Relaxed structures from a DFT study of Ge on Al's site next to N on O's site in Al2O3 (R-3c)

They can include metastable forms, forms that only their symmetry keeps from distorting, and reference structures, such as a clean host or a free molecule. Many lattices were held, and may come from another functional. Learned potentials proposed many of the starting structures, and made any amorphous part.

A supercell with the defect (31 Al, 1 Ge, 1 N and 47 O atoms), relaxed in r2SCAN:
80
Lattice="4.7596 8.2438 0 9.5191 0 0 4.7596 -2.7479 -8.6642" pbc="T T T"
Al 9.535 -0.004 -8.429
Al 14.28 0.01 -8.426
Al 11.889 4.107 -8.433
Al 16.652 4.128 -8.43
O 5.695 -1.381 -7.564
O 10.469 -1.376 -7.611
O 7.849 -0.089 -7.61
O 12.639 -0.111 -7.581
O 10.245 1.484 -7.577
O 15.008 1.491 -7.581
O 12.818 2.742 -7.587
O 8.062 2.759 -7.586
O 10.246 4.008 -7.58
O 15.006 4.012 -7.58
O 12.627 5.598 -7.62
O 17.394 5.608 -7.591
Al 7.14 1.409 -6.745
Al 11.902 1.37 -6.736
Al 9.499 5.482 -6.741
Al 14.294 5.509 -6.721
Al 11.897 -1.373 -6.259
Al 9.524 2.747 -6.254
Al 14.275 2.746 -6.257
Ge 7.204 -1.379 -6.192
O 4.037 -1.493 -5.415
N 8.815 -1.495 -5.43
O 6.381 0.122 -5.429
O 11.191 0.12 -5.414
O 8.583 1.392 -5.414
O 13.359 1.37 -5.414
O 6.41 2.628 -5.414
O 11.171 2.634 -5.413
O 8.794 4.232 -5.411
O 13.547 4.19 -5.411
O 10.965 5.469 -5.425
O 15.772 5.482 -5.422
Al 4.734 -0.001 -4.56
Al 9.52 -0.003 -4.591
Al 7.132 4.123 -4.571
Al 11.919 4.097 -4.554
Al 7.149 1.387 -4.076
Al 11.893 1.368 -4.093
Al 9.503 5.49 -4.078
Al 14.262 5.521 -4.106
O 5.489 1.261 -3.254
O 10.243 1.266 -3.254
O 5.677 4.13 -3.253
O 10.438 4.119 -3.252
O 10.25 6.98 -3.259
O 3.304 -0.001 -3.246
O 8.05 0.017 -3.232
O 12.621 2.848 -3.24
O 7.867 2.869 -3.244
O 7.867 5.385 -3.24
O 12.615 5.364 -3.23
O 15.017 6.988 -3.227
Al 9.52 2.747 -2.406
Al 4.762 2.754 -2.413
Al 7.136 6.872 -2.404
Al 11.902 6.868 -2.408
Al 4.764 0 -1.923
Al 9.518 -0.004 -1.937
Al 7.138 4.127 -1.927
Al 11.898 4.124 -1.919
O 1.648 -0.112 -1.085
O 6.412 -0.116 -1.087
O 4.036 1.487 -1.087
O 8.802 1.486 -1.076
O 10.975 2.747 -1.082
O 6.223 2.75 -1.091
O 4.033 4.005 -1.078
O 8.793 4.011 -1.083
O 6.409 5.605 -1.076
O 11.165 5.608 -1.08
O 8.596 6.87 -1.087
O 13.354 6.868 -1.084
Al 2.383 1.368 -0.261
Al 7.145 1.375 -0.245
Al 4.754 5.496 -0.242
Al 9.516 5.501 -0.237

A supercell with the defect (31 Al, 1 Ge, 1 N and 47 O atoms), relaxed in HSE06:
80
Lattice="4.7596 8.2438 0 9.5191 0 0 4.7596 -2.7479 -8.6642" pbc="T T T"
Al 9.534 -0.004 -8.427
Al 14.281 0.01 -8.425
Al 11.89 4.107 -8.432
Al 16.652 4.128 -8.429
O 5.698 -1.38 -7.56
O 10.469 -1.375 -7.611
O 7.848 -0.093 -7.606
O 12.64 -0.111 -7.581
O 10.245 1.485 -7.577
O 15.008 1.491 -7.581
O 12.818 2.742 -7.587
O 8.063 2.759 -7.586
O 10.245 4.008 -7.58
O 15.005 4.013 -7.58
O 12.623 5.6 -7.617
O 17.394 5.609 -7.59
Al 7.141 1.409 -6.747
Al 11.903 1.37 -6.738
Al 9.499 5.483 -6.742
Al 14.294 5.511 -6.722
Al 11.897 -1.373 -6.258
Al 9.524 2.747 -6.253
Al 14.275 2.746 -6.256
Ge 7.201 -1.38 -6.192
O 4.037 -1.494 -5.415
N 8.811 -1.497 -5.431
O 6.384 0.115 -5.431
O 11.192 0.121 -5.415
O 8.582 1.392 -5.415
O 13.36 1.37 -5.415
O 6.411 2.626 -5.414
O 11.171 2.634 -5.413
O 8.796 4.233 -5.411
O 13.547 4.19 -5.41
O 10.969 5.475 -5.427
O 15.773 5.482 -5.422
Al 4.734 -0.001 -4.561
Al 9.519 -0.005 -4.595
Al 7.132 4.123 -4.572
Al 11.919 4.098 -4.556
Al 7.15 1.387 -4.075
Al 11.892 1.368 -4.092
Al 9.503 5.49 -4.076
Al 14.261 5.523 -4.107
O 5.489 1.26 -3.255
O 10.242 1.265 -3.254
O 5.677 4.13 -3.253
O 10.438 4.12 -3.253
O 10.25 6.979 -3.259
O 3.304 0 -3.246
O 8.05 0.016 -3.232
O 12.621 2.848 -3.239
O 7.867 2.87 -3.245
O 7.866 5.385 -3.239
O 12.614 5.364 -3.229
O 15.018 6.989 -3.227
Al 9.52 2.747 -2.407
Al 4.762 2.754 -2.415
Al 7.136 6.872 -2.405
Al 11.902 6.868 -2.408
Al 4.763 0 -1.921
Al 9.519 -0.004 -1.938
Al 7.138 4.127 -1.925
Al 11.898 4.124 -1.917
O 1.648 -0.112 -1.084
O 6.412 -0.116 -1.087
O 4.036 1.487 -1.087
O 8.802 1.486 -1.076
O 10.975 2.747 -1.081
O 6.222 2.751 -1.091
O 4.033 4.004 -1.078
O 8.794 4.011 -1.083
O 6.41 5.606 -1.076
O 11.165 5.608 -1.079
O 8.596 6.87 -1.087
O 13.354 6.868 -1.085
Al 2.383 1.368 -0.262
Al 7.145 1.375 -0.246
Al 4.754 5.496 -0.243
Al 9.516 5.501 -0.238

A supercell with the defect (31 Al, 1 Ge, 1 N and 47 O atoms), relaxed in PBEsol:
80
Lattice="4.7596 8.2438 0 9.5191 0 0 4.7596 -2.7479 -8.6642" pbc="T T T"
Al 9.534 -0.005 -8.425
Al 14.281 0.01 -8.424
Al 11.889 4.107 -8.431
Al 16.652 4.128 -8.428
O 5.696 -1.382 -7.565
O 10.469 -1.377 -7.611
O 7.846 -0.089 -7.612
O 12.638 -0.112 -7.581
O 10.244 1.486 -7.576
O 15.007 1.493 -7.582
O 12.819 2.742 -7.587
O 8.064 2.76 -7.586
O 10.245 4.007 -7.58
O 15.005 4.011 -7.58
O 12.627 5.599 -7.621
O 17.392 5.61 -7.591
Al 7.14 1.408 -6.748
Al 11.902 1.371 -6.738
Al 9.499 5.483 -6.743
Al 14.294 5.508 -6.724
Al 11.896 -1.373 -6.257
Al 9.524 2.747 -6.252
Al 14.275 2.745 -6.256
Ge 7.204 -1.379 -6.186
O 4.038 -1.494 -5.416
N 8.817 -1.495 -5.431
O 6.38 0.125 -5.431
O 11.192 0.122 -5.414
O 8.581 1.392 -5.414
O 13.358 1.371 -5.414
O 6.411 2.626 -5.413
O 11.172 2.633 -5.413
O 8.795 4.233 -5.411
O 13.548 4.193 -5.411
O 10.963 5.468 -5.425
O 15.77 5.482 -5.421
Al 4.733 -0.001 -4.562
Al 9.52 -0.002 -4.592
Al 7.133 4.122 -4.572
Al 11.919 4.098 -4.556
Al 7.148 1.387 -4.075
Al 11.893 1.369 -4.091
Al 9.503 5.49 -4.076
Al 14.263 5.521 -4.105
O 5.488 1.259 -3.254
O 10.242 1.265 -3.254
O 5.678 4.13 -3.253
O 10.44 4.12 -3.252
O 10.25 6.981 -3.26
O 3.305 0 -3.246
O 8.051 0.016 -3.233
O 12.62 2.849 -3.238
O 7.866 2.871 -3.244
O 7.865 5.384 -3.24
O 12.615 5.363 -3.23
O 15.016 6.99 -3.228
Al 9.52 2.747 -2.408
Al 4.762 2.753 -2.414
Al 7.136 6.872 -2.406
Al 11.902 6.868 -2.41
Al 4.764 0 -1.92
Al 9.519 -0.004 -1.935
Al 7.138 4.126 -1.924
Al 11.898 4.123 -1.916
O 1.649 -0.114 -1.084
O 6.413 -0.117 -1.088
O 4.037 1.489 -1.087
O 8.803 1.487 -1.075
O 10.973 2.746 -1.082
O 6.222 2.75 -1.09
O 4.034 4.003 -1.078
O 8.794 4.009 -1.083
O 6.41 5.606 -1.077
O 11.166 5.609 -1.08
O 8.595 6.87 -1.087
O 13.353 6.868 -1.085
Al 2.383 1.368 -0.261
Al 7.146 1.375 -0.247
Al 4.754 5.495 -0.244
Al 9.516 5.501 -0.24

A supercell with the defect (31 Al, 1 Ge, 1 N and 47 O atoms), relaxed in RPBE:
80
Lattice="4.7596 8.2438 0 9.5191 0 0 4.7596 -2.7479 -8.6642" pbc="T T T"
Al 9.535 -0.004 -8.426
Al 14.281 0.01 -8.424
Al 11.889 4.106 -8.431
Al 16.652 4.128 -8.428
O 5.69 -1.383 -7.568
O 10.465 -1.376 -7.611
O 7.85 -0.082 -7.614
O 12.64 -0.108 -7.581
O 10.246 1.482 -7.576
O 15.009 1.489 -7.582
O 12.815 2.742 -7.587
O 8.06 2.761 -7.586
O 10.247 4.01 -7.58
O 15.007 4.015 -7.581
O 12.632 5.594 -7.623
O 17.394 5.606 -7.591
Al 7.14 1.409 -6.748
Al 11.902 1.371 -6.738
Al 9.498 5.482 -6.744
Al 14.294 5.509 -6.723
Al 11.897 -1.373 -6.258
Al 9.524 2.747 -6.252
Al 14.275 2.746 -6.256
Ge 7.206 -1.38 -6.181
O 4.036 -1.491 -5.416
N 8.823 -1.493 -5.429
O 6.376 0.126 -5.429
O 11.19 0.118 -5.414
O 8.585 1.391 -5.415
O 13.362 1.371 -5.414
O 6.408 2.631 -5.413
O 11.17 2.636 -5.413
O 8.792 4.229 -5.411
O 13.546 4.19 -5.411
O 10.965 5.463 -5.423
O 15.776 5.482 -5.421
Al 4.731 -0.001 -4.561
Al 9.521 -0.002 -4.592
Al 7.133 4.122 -4.572
Al 11.92 4.097 -4.555
Al 7.148 1.387 -4.075
Al 11.893 1.369 -4.091
Al 9.503 5.489 -4.075
Al 14.264 5.522 -4.105
O 5.49 1.263 -3.254
O 10.244 1.268 -3.254
O 5.674 4.13 -3.253
O 10.435 4.119 -3.251
O 10.252 6.977 -3.261
O 3.3 0 -3.245
O 8.047 0.015 -3.234
O 12.622 2.845 -3.238
O 7.869 2.867 -3.244
O 7.867 5.387 -3.24
O 12.617 5.367 -3.231
O 15.019 6.986 -3.227
Al 9.52 2.747 -2.407
Al 4.762 2.754 -2.414
Al 7.136 6.872 -2.405
Al 11.902 6.868 -2.41
Al 4.764 0.001 -1.92
Al 9.519 -0.005 -1.935
Al 7.138 4.127 -1.924
Al 11.898 4.123 -1.916
O 1.647 -0.111 -1.084
O 6.411 -0.113 -1.088
O 4.035 1.485 -1.087
O 8.8 1.483 -1.076
O 10.977 2.746 -1.082
O 6.226 2.75 -1.091
O 4.032 4.008 -1.079
O 8.792 4.013 -1.083
O 6.408 5.603 -1.076
O 11.164 5.606 -1.08
O 8.6 6.869 -1.088
O 13.358 6.868 -1.085
Al 2.383 1.368 -0.26
Al 7.146 1.375 -0.247
Al 4.754 5.496 -0.244
Al 9.516 5.501 -0.24
